Relaxed structures from a DFT study of Ni(cyclo[CCHCHCHCH]) adsorbed on Al/Ni-terminated NiAl(110)

They can include metastable forms and reference structures, such as a clean host or a free molecule. Learned potentials proposed many of the starting structures, and made any amorphous part.

A slab (Al32C5H4Ni33), relaxed in rev-vdW-DF2 with the first 32 atoms held:
74
Lattice="9.9787 0 0 -3.3262 9.408 0 0 0 22.5" pbc="T T F"
Ni 0 0 6
Al 2.495 0 6
Ni 4.989 0 6
Al 7.484 0 6
Al -0.832 2.352 6
Ni 1.663 2.352 6
Al 4.158 2.352 6
Ni 6.652 2.352 6
Ni -1.663 4.704 6
Al 0.832 4.704 6
Ni 3.326 4.704 6
Al 5.821 4.704 6
Al -2.495 7.056 6
Ni 0 7.056 6
Al 2.495 7.056 6
Ni 4.989 7.056 6
Al 0.832 1.176 8.037
Ni 3.326 1.176 8.037
Al 5.821 1.176 8.037
Ni 8.316 1.176 8.037
Ni 0 3.528 8.037
Al 2.495 3.528 8.037
Ni 4.989 3.528 8.037
Al 7.484 3.528 8.037
Al -0.832 5.88 8.037
Ni 1.663 5.88 8.037
Al 4.158 5.88 8.037
Ni 6.653 5.88 8.037
Ni -1.663 8.232 8.037
Al 0.832 8.232 8.037
Ni 3.326 8.232 8.037
Al 5.821 8.232 8.037
Ni 4.991 0.001 10.019
Ni 6.62 2.34 10.002
Al 9.119 2.318 9.991
Al 4.138 2.357 10.036
Ni -1.645 4.729 10.045
Ni 3.338 4.713 10.039
Al 5.836 4.717 10.047
Al 2.511 7.066 10.038
Ni 5.021 7.069 10.033
Al 4.154 9.396 10.022
Ni 0.015 -0.001 10.065
Ni 1.64 2.323 10.117
Al 0.846 4.711 10.119
Ni 0.007 7.045 10.059
Al -2.471 7.057 10.057
Al -0.836 9.398 10.059
Ni 8.284 1.125 11.922
Ni 3.331 1.165 11.936
Ni -0.163 3.374 11.896
Ni 4.986 3.53 11.943
Ni 6.714 5.897 11.981
Ni 1.788 6.03 12.039
Ni -1.641 8.217 12.002
Ni 3.363 8.261 11.966
Al 7.427 3.515 12.095
Al 2.513 3.576 12.149
Al 5.815 1.181 12.155
Al 4.221 5.898 12.165
Al 5.848 8.235 12.186
Al 0.847 8.262 12.175
Al -0.738 5.831 12.314
Al 0.856 1.145 12.546
Ni 0.867 4.458 13.687
C 0.857 2.351 14.203
H 3.071 2.679 14.577
H 8.682 2.809 14.68
C 2.045 3.015 14.732
C -0.246 3.059 14.82
C 1.663 4.074 15.619
C 0.242 4.095 15.68
H 2.342 4.713 16.178
H -0.367 4.756 16.293

A slab (Al32C5H4Ni33), relaxed in rev-vdW-DF2 with the first 32 atoms held:
74
Lattice="9.9787 0 0 -3.3262 9.408 0 0 0 22.5" pbc="T T F"
Ni 0 0 6
Al 2.495 0 6
Ni 4.989 0 6
Al 7.484 0 6
Al -0.832 2.352 6
Ni 1.663 2.352 6
Al 4.158 2.352 6
Ni 6.652 2.352 6
Ni -1.663 4.704 6
Al 0.832 4.704 6
Ni 3.326 4.704 6
Al 5.821 4.704 6
Al -2.495 7.056 6
Ni 0 7.056 6
Al 2.495 7.056 6
Ni 4.989 7.056 6
Al 0.832 1.176 8.037
Ni 3.326 1.176 8.037
Al 5.821 1.176 8.037
Ni 8.316 1.176 8.037
Ni 0 3.528 8.037
Al 2.495 3.528 8.037
Ni 4.989 3.528 8.037
Al 7.484 3.528 8.037
Al -0.832 5.88 8.037
Ni 1.663 5.88 8.037
Al 4.158 5.88 8.037
Ni 6.653 5.88 8.037
Ni -1.663 8.232 8.037
Al 0.832 8.232 8.037
Ni 3.326 8.232 8.037
Al 5.821 8.232 8.037
Ni 4.967 0.017 10.046
Ni 9.972 0.011 10.036
Ni 1.661 2.353 10.02
Ni 6.655 2.352 10.034
Ni 3.315 4.708 10.034
Al 5.826 4.708 10.04
Ni 0.001 7.054 10.033
Al 2.498 7.075 10.029
Ni 4.988 7.058 10.021
Al 7.482 7.051 10.04
Al 4.142 9.4 10.03
Al 2.492 0.003 10.069
Al -0.819 2.377 10.118
Al 4.155 2.354 10.068
Ni -1.651 4.696 10.055
Al 0.812 4.684 10.117
Ni 8.239 1.102 11.945
Ni 1.708 5.98 11.942
Ni 3.337 1.17 12.025
Ni 5.036 3.566 11.974
Ni 6.651 5.882 11.963
Ni -1.684 8.177 11.974
Ni 3.312 8.243 11.978
Al 0.783 1.085 12.109
Al 2.567 3.607 12.101
Al 5.797 1.182 12.177
Al 7.468 3.522 12.168
Al -0.831 5.899 12.167
Al 4.177 5.912 12.161
Al 5.799 8.205 12.163
Al 0.818 8.254 12.176
Ni -0.102 3.602 12.28
Ni 1.817 2.255 13.799
C 0.189 3.413 14.161
H 9.173 1.435 14.65
H 1.724 5.022 14.603
C 0.001 2.138 14.848
C 1.336 4.028 14.823
C 1.033 1.965 15.813
C 1.857 3.131 15.797
H 2.727 3.307 16.427
H 1.166 1.099 16.457

A slab (Al32C5H4Ni33), relaxed in rev-vdW-DF2 with the first 32 atoms held:
74
Lattice="9.9787 0 0 -3.3262 9.408 0 0 0 22.5" pbc="T T F"
Ni 0 0 6
Al 2.495 0 6
Ni 4.989 0 6
Al 7.484 0 6
Al -0.832 2.352 6
Ni 1.663 2.352 6
Al 4.158 2.352 6
Ni 6.652 2.352 6
Ni -1.663 4.704 6
Al 0.832 4.704 6
Ni 3.326 4.704 6
Al 5.821 4.704 6
Al -2.495 7.056 6
Ni 0 7.056 6
Al 2.495 7.056 6
Ni 4.989 7.056 6
Al 0.832 1.176 8.037
Ni 3.326 1.176 8.037
Al 5.821 1.176 8.037
Ni 8.316 1.176 8.037
Ni 0 3.528 8.037
Al 2.495 3.528 8.037
Ni 4.989 3.528 8.037
Al 7.484 3.528 8.037
Al -0.832 5.88 8.037
Ni 1.663 5.88 8.037
Al 4.158 5.88 8.037
Ni 6.653 5.88 8.037
Ni -1.663 8.232 8.037
Al 0.832 8.232 8.037
Ni 3.326 8.232 8.037
Al 5.821 8.232 8.037
Ni 1.693 2.35 10.046
Ni 6.691 2.377 10.005
Ni -1.626 4.694 10.049
Al 5.841 4.71 10.038
Al 2.493 7.048 10.047
Ni 4.979 7.044 10.017
Al 7.473 7.02 10.015
Ni -3.319 9.403 10.042
Al 4.152 9.4 10.028
Al -0.801 2.36 10.068
Al 4.177 2.351 10.062
Al 0.85 4.697 10.086
Ni 3.331 4.69 10.065
Ni 0.008 7.068 10.083
Al -0.835 9.395 10.059
Ni 1.623 9.369 10.095
Ni 5.065 3.575 11.95
Ni -1.755 8.126 11.896
Ni 3.384 1.116 11.971
Ni 8.299 1.149 11.951
Al 5.887 1.195 12.035
Ni 0.05 3.523 12.05
Ni 1.686 5.942 12.007
Ni 6.67 5.865 11.981
Ni 3.314 8.218 11.962
Al 0.76 1.146 12.123
Al 5.781 8.202 12.134
Al 7.524 3.524 12.175
Al 2.542 3.574 12.23
Al -0.807 5.865 12.176
Al 4.182 5.888 12.178
Al 0.866 8.249 12.461
Ni 2.128 1.88 13.846
C 3.436 0.136 13.941
H -1.856 8.476 14.347
H 4.965 1.708 14.547
C -1.184 9.3 14.593
C 3.991 1.247 14.713
C 1.95 0.795 15.678
C 3.099 1.637 15.75
H 1.095 0.809 16.35
H 3.283 2.417 16.485

A slab (Al32C5H4Ni33), relaxed in rev-vdW-DF2 with the first 32 atoms held:
74
Lattice="9.9787 0 0 -3.3262 9.408 0 0 0 22.5" pbc="T T F"
Ni 0 0 6
Al 2.495 0 6
Ni 4.989 0 6
Al 7.484 0 6
Al -0.832 2.352 6
Ni 1.663 2.352 6
Al 4.158 2.352 6
Ni 6.652 2.352 6
Ni -1.663 4.704 6
Al 0.832 4.704 6
Ni 3.326 4.704 6
Al 5.821 4.704 6
Al -2.495 7.056 6
Ni 0 7.056 6
Al 2.495 7.056 6
Ni 4.989 7.056 6
Al 0.832 1.176 8.037
Ni 3.326 1.176 8.037
Al 5.821 1.176 8.037
Ni 8.316 1.176 8.037
Ni 0 3.528 8.037
Al 2.495 3.528 8.037
Ni 4.989 3.528 8.037
Al 7.484 3.528 8.037
Al -0.832 5.88 8.037
Ni 1.663 5.88 8.037
Al 4.158 5.88 8.037
Ni 6.653 5.88 8.037
Ni -1.663 8.232 8.037
Al 0.832 8.232 8.037
Ni 3.326 8.232 8.037
Al 5.821 8.232 8.037
Al 7.479 0.003 10.043
Ni 1.637 2.34 10.023
Al 9.115 2.337 10.018
Ni -1.653 4.708 10.025
Ni 3.34 4.709 10.025
Al -2.474 7.06 10.035
Ni 6.653 9.391 10.01
Al 2.512 0.012 10.114
Ni 4.96 0.013 10.07
Al 4.134 2.341 10.095
Ni 6.607 2.372 10.054
Al 0.835 4.721 10.067
Al 5.826 4.722 10.062
Ni 0.029 7.052 10.063
Al 2.503 7.056 10.075
Ni 4.992 7.059 10.05
Ni -0.06 3.452 11.922
Ni 8.316 1.173 11.978
Al 2.394 3.479 12.005
Ni 5.027 3.58 12.005
Ni 6.724 5.923 11.963
Ni -1.666 8.177 11.991
Ni 3.347 8.266 11.986
Al 0.814 1.112 12.099
Al 5.862 1.154 12.108
Al 7.495 3.539 12.135
Ni 1.73 5.887 12.061
Al -0.786 5.849 12.166
Al 4.24 5.972 12.215
Al 0.839 8.22 12.181
Al 5.841 8.25 12.175
Ni 3.378 1.209 12.255
Ni 3.364 4.493 13.775
C 3.305 2.32 13.914
H 5.511 2.646 14.404
H 1.13 2.694 14.45
C 2.183 2.902 14.641
C 4.472 2.917 14.584
C 2.643 3.785 15.669
C 4.062 3.779 15.65
H 4.724 4.299 16.338
H 2.008 4.326 16.366

A slab (Al32C5H4Ni33), relaxed in rev-vdW-DF2 with the first 32 atoms held:
74
Lattice="9.9787 0 0 -3.3262 9.408 0 0 0 22.5" pbc="T T F"
Ni 0 0 6
Al 2.495 0 6
Ni 4.989 0 6
Al 7.484 0 6
Al -0.832 2.352 6
Ni 1.663 2.352 6
Al 4.158 2.352 6
Ni 6.652 2.352 6
Ni -1.663 4.704 6
Al 0.832 4.704 6
Ni 3.326 4.704 6
Al 5.821 4.704 6
Al -2.495 7.056 6
Ni 0 7.056 6
Al 2.495 7.056 6
Ni 4.989 7.056 6
Al 0.832 1.176 8.037
Ni 3.326 1.176 8.037
Al 5.821 1.176 8.037
Ni 8.316 1.176 8.037
Ni 0 3.528 8.037
Al 2.495 3.528 8.037
Ni 4.989 3.528 8.037
Al 7.484 3.528 8.037
Al -0.832 5.88 8.037
Ni 1.663 5.88 8.037
Al 4.158 5.88 8.037
Ni 6.653 5.88 8.037
Ni -1.663 8.232 8.037
Al 0.832 8.232 8.037
Ni 3.326 8.232 8.037
Al 5.821 8.232 8.037
Al 2.518 0.037 9.992
Ni 6.652 2.317 10.033
Al 9.141 2.333 10.047
Ni 1.665 2.386 10.001
Al 4.169 2.359 10.021
Al 0.821 4.721 10.036
Ni 3.327 4.702 10.019
Al 5.817 4.684 10.037
Ni 8.312 4.689 10.039
Ni 6.637 9.382 10.046
Al 7.484 7.04 10.12
Ni 0.021 7.087 10.117
Al 2.504 7.064 10.059
Ni 5.004 7.053 10.058
Ni 1.67 9.394 10.066
Al 4.166 9.385 10.057
Ni 3.365 1.223 11.922
Ni -0.002 3.53 11.943
Ni 1.676 5.878 11.936
Ni -1.571 8.437 11.898
Ni 8.321 1.112 11.98
Ni 4.976 3.483 11.966
Ni 6.553 5.711 12.038
Ni 3.351 8.216 12.001
Al 0.826 1.234 12.095
Al -0.87 5.846 12.148
Al 5.828 1.149 12.186
Al 2.489 3.531 12.155
Al 7.489 3.462 12.166
Al 4.135 5.855 12.174
Al 5.898 8.16 12.313
Al 0.871 8.22 12.538
Ni -2.252 7.103 13.686
C -0.268 7.82 14.194
H 0.169 5.625 14.566
H 1.907 0.287 14.678
C -0.493 6.478 14.724
C -1.303 8.621 14.816
C -1.614 6.482 15.616
C -2.11 7.813 15.68
H -1.984 5.627 16.178
H 7.045 8.165 16.297
